Relaxed crystal structures

MgZn7O8 (Cm), relaxed in HSE06:
{"group": "Cm", "cell": {"a": 10.418, "b": 6.503, "c": 7.671, "beta": 132.77}, "sites": [["Mg", "2a", 0, 0, 0], ["Zn", "2a", 0.085, 0, 0.6678], ["Zn", "2a", 0.502, 0, 0.0016], ["Zn", "2a", 0.5835, 0, 0.6657], ["Zn", "4b", 0.2498, 0.2512, 0.4994], ["Zn", "4b", 0.3346, 0.2485, 0.1668], ["O", "2a", 0.1894, 0, 1], ["O", "2a", 0.2753, 0, 0.6671], ["O", "2a", 0.6926, 0, 0.0004], ["O", "2a", 0.7757, 0, 0.6685], ["O", "4b", 0.0247, 0.2489, 0.1657], ["O", "4b", 0.4412, 0.2503, 0.5]]}

KMgBO3 (P213), relaxed in HSE06:
{"group": "P2_13", "cell": {"a": 6.835}, "sites": [["K", "4a", 0.1166, 0.1166, 0.1166], ["Mg", "4a", 0.3941, 0.3941, 0.3941], ["B", "4a", 0.8441, 0.8441, 0.8441], ["O", "12b", 0.0062, 0.3341, 0.7889]]}

Ba2MgO3 (C2/c), relaxed in HSE06:
{"group": "C2/c", "cell": {"a": 5.923, "b": 11.397, "c": 12.563, "beta": 92.9}, "sites": [["Ba", "8f", 0.2374, 0.2056, 0.35], ["Ba", "8f", 0.24, 0.1063, 0.9247], ["Mg", "8f", 0.2343, 0.4988, 0.8343], ["O", "4e", 0, 0.0038, 0.25], ["O", "4e", 0, 0.4132, 0.25], ["O", "8f", 0.1734, 0.3316, 0.8684], ["O", "8f", 0.219, 0.0976, 0.5368]]}

Na2MgGeO4 (Pc), relaxed in HSE06:
{"group": "Pc", "cell": {"a": 5.36, "b": 5.648, "c": 8.889, "beta": 127}, "sites": [["Na", "2a", 0, 0.1704, 0], ["Na", "2a", 0.2535, 0.3219, 0.7553], ["Mg", "2a", 0.7375, 0.3164, 0.2498], ["Ge", "2a", 0.4867, 0.1838, 0.5027], ["O", "2a", 0.1336, 0.2074, 0.474], ["O", "2a", 0.4278, 0.2937, 0.2989], ["O", "2a", 0.5957, 0.1163, 0.0317], ["O", "2a", 0.7715, 0.3489, 0.7034]]}
